Relaxed surfaces of Zn2InGaO5 (P63/mmc)

Miller indices refer to the conventional cell with roughly a = 3.3 Å, c = 22.7 Å. A slab's termination, or an adsorbate's site, needn't be the most stable one. Unless it was free, the lattice is the bulk crystal's, which may come from another functional.

A (11-20) slab (22 Ga, 22 In, 110 O and 44 Zn atoms), relaxed in r2SCAN+rVV10 with the first 54 atoms held:
198
Lattice="5.6991 0 0 0 22.3172 0 0 0 30.7919" pbc="T T F"
In 0 0 13.751
O 1.9 1.077 13.751
Zn 1.9 3.027 13.751
O 0 3.621 13.751
Ga 0 5.579 13.751
O 1.9 5.579 13.751
O 0 7.538 13.751
Zn 1.9 8.131 13.751
O 1.9 10.082 13.751
In 0 11.159 13.751
O 3.799 12.235 13.751
Zn 3.799 14.186 13.751
O 0 14.779 13.751
Ga 0 16.738 13.751
O 3.799 16.738 13.751
O 0 18.697 13.751
Zn 3.799 19.29 13.751
O 3.799 21.241 13.751
In 2.85 0 15.396
O 4.749 1.077 15.396
Zn 4.749 3.027 15.396
O 2.85 3.621 15.396
Ga 2.85 5.579 15.396
O 4.749 5.579 15.396
O 2.85 7.538 15.396
Zn 4.749 8.131 15.396
O 4.749 10.082 15.396
In 2.85 11.159 15.396
O 0.95 12.235 15.396
Zn 0.95 14.186 15.396
O 2.85 14.779 15.396
O 0.95 16.738 15.396
Ga 2.85 16.738 15.396
O 2.85 18.697 15.396
Zn 0.95 19.29 15.396
O 0.95 21.241 15.396
In 0 0 17.041
O 1.9 1.077 17.041
Zn 1.9 3.027 17.041
O 0 3.621 17.041
Ga 0 5.579 17.041
O 1.9 5.579 17.041
O 0 7.538 17.041
Zn 1.9 8.131 17.041
O 1.9 10.082 17.041
In 0 11.159 17.041
O 3.799 12.235 17.041
Zn 3.799 14.186 17.041
O 0 14.779 17.041
Ga 0 16.738 17.041
O 3.799 16.738 17.041
O 0 18.697 17.041
Zn 3.799 19.29 17.041
O 3.799 21.241 17.041
O 5.507 3.751 7.088
O 5.507 7.407 7.088
O 0.192 14.91 7.088
O 0.192 18.566 7.088
O 1.697 1.112 7.174
O 1.883 5.579 7.186
O 1.697 10.047 7.174
O 4.002 12.27 7.174
O 3.816 16.738 7.186
O 4.002 21.205 7.174
In 0 0 7.308
Ga 0.048 5.579 7.295
In 0 11.159 7.308
Ga 5.651 16.738 7.295
Zn 1.554 3.025 7.406
Zn 1.554 8.133 7.406
Zn 4.145 14.184 7.406
Zn 4.145 19.292 7.406
In 2.85 0 8.711
In 2.85 11.159 8.711
O 4.705 1.124 8.821
Zn 4.655 3.097 8.773
O 2.752 3.575 8.82
Ga 2.773 5.579 8.775
O 2.752 7.584 8.82
Zn 4.655 8.062 8.773
O 4.705 10.034 8.821
O 0.994 12.283 8.821
Zn 1.045 14.255 8.773
O 2.947 14.733 8.82
Ga 2.926 16.738 8.775
O 2.947 18.743 8.82
Zn 1.045 19.22 8.773
O 0.994 21.193 8.821
O 4.655 5.579 8.907
O 1.045 16.738 8.907
O 1.89 1.051 10.426
O 5.665 3.606 10.445
O 5.665 7.552 10.445
O 1.89 10.108 10.426
O 3.809 12.21 10.426
O 0.034 14.765 10.445
O 0.034 18.711 10.445
O 3.809 21.266 10.426
In 0 0 10.475
Zn 1.857 3.004 10.499
O 1.868 5.579 10.469
Ga 5.67 5.579 10.486
Zn 1.857 8.155 10.499
In 0 11.159 10.475
Zn 3.842 14.162 10.499
Ga 0.03 16.738 10.486
O 3.831 16.738 10.469
Zn 3.842 19.313 10.499
In 2.85 0 12.088
O 4.747 1.077 12.11
Zn 4.74 3.028 12.106
O 2.839 3.615 12.103
Ga 2.832 5.579 12.095
O 4.73 5.579 12.124
O 2.839 7.544 12.103
Zn 4.74 8.13 12.106
O 4.747 10.082 12.11
In 2.85 11.159 12.088
O 0.952 12.235 12.11
Zn 0.959 14.187 12.106
O 2.86 14.774 12.103
O 0.969 16.738 12.124
Ga 2.867 16.738 12.095
O 2.86 18.702 12.103
Zn 0.959 19.289 12.106
O 0.952 21.24 12.11
In 2.85 0 18.704
O 4.747 1.077 18.682
Zn 4.74 3.028 18.686
O 2.839 3.615 18.689
Ga 2.832 5.579 18.696
O 4.73 5.579 18.668
O 2.839 7.544 18.689
Zn 4.74 8.13 18.686
O 4.747 10.082 18.682
In 2.85 11.159 18.704
O 0.952 12.235 18.682
Zn 0.959 14.187 18.686
O 2.86 14.774 18.689
O 0.969 16.738 18.668
Ga 2.867 16.738 18.696
O 2.86 18.702 18.689
Zn 0.959 19.289 18.686
O 0.952 21.24 18.682
In 0 0 20.317
Zn 1.857 3.004 20.292
O 5.665 3.606 20.347
O 1.868 5.579 20.323
Ga 5.67 5.579 20.306
O 5.665 7.552 20.347
Zn 1.857 8.155 20.292
In 0 11.159 20.317
Zn 3.842 14.162 20.292
O 0.034 14.765 20.347
Ga 0.03 16.738 20.306
O 3.831 16.738 20.323
O 0.034 18.711 20.347
Zn 3.842 19.313 20.292
O 1.89 1.051 20.365
O 1.89 10.108 20.365
O 3.809 12.21 20.365
O 3.809 21.266 20.365
O 4.655 5.579 21.885
O 1.045 16.738 21.885
O 4.705 1.124 21.971
Zn 4.655 3.097 22.019
O 2.752 3.575 21.972
Ga 2.773 5.579 22.017
O 2.752 7.584 21.972
Zn 4.655 8.062 22.019
O 4.705 10.034 21.971
O 0.994 12.283 21.971
Zn 1.045 14.255 22.019
O 2.947 14.733 21.972
Ga 2.926 16.738 22.017
O 2.947 18.743 21.972
Zn 1.045 19.22 22.019
O 0.994 21.193 21.971
In 2.85 0 22.081
In 2.85 11.159 22.081
Zn 1.554 3.025 23.386
Zn 1.554 8.133 23.386
Zn 4.145 14.184 23.386
Zn 4.145 19.292 23.386
In 0 0 23.484
Ga 0.048 5.579 23.497
In 0 11.159 23.484
Ga 5.651 16.738 23.497
O 1.697 1.112 23.618
O 1.883 5.579 23.606
O 1.697 10.047 23.618
O 4.002 12.27 23.618
O 3.816 16.738 23.606
O 4.002 21.205 23.618
O 5.507 3.751 23.704
O 5.507 7.407 23.704
O 0.192 14.91 23.704
O 0.192 18.566 23.704
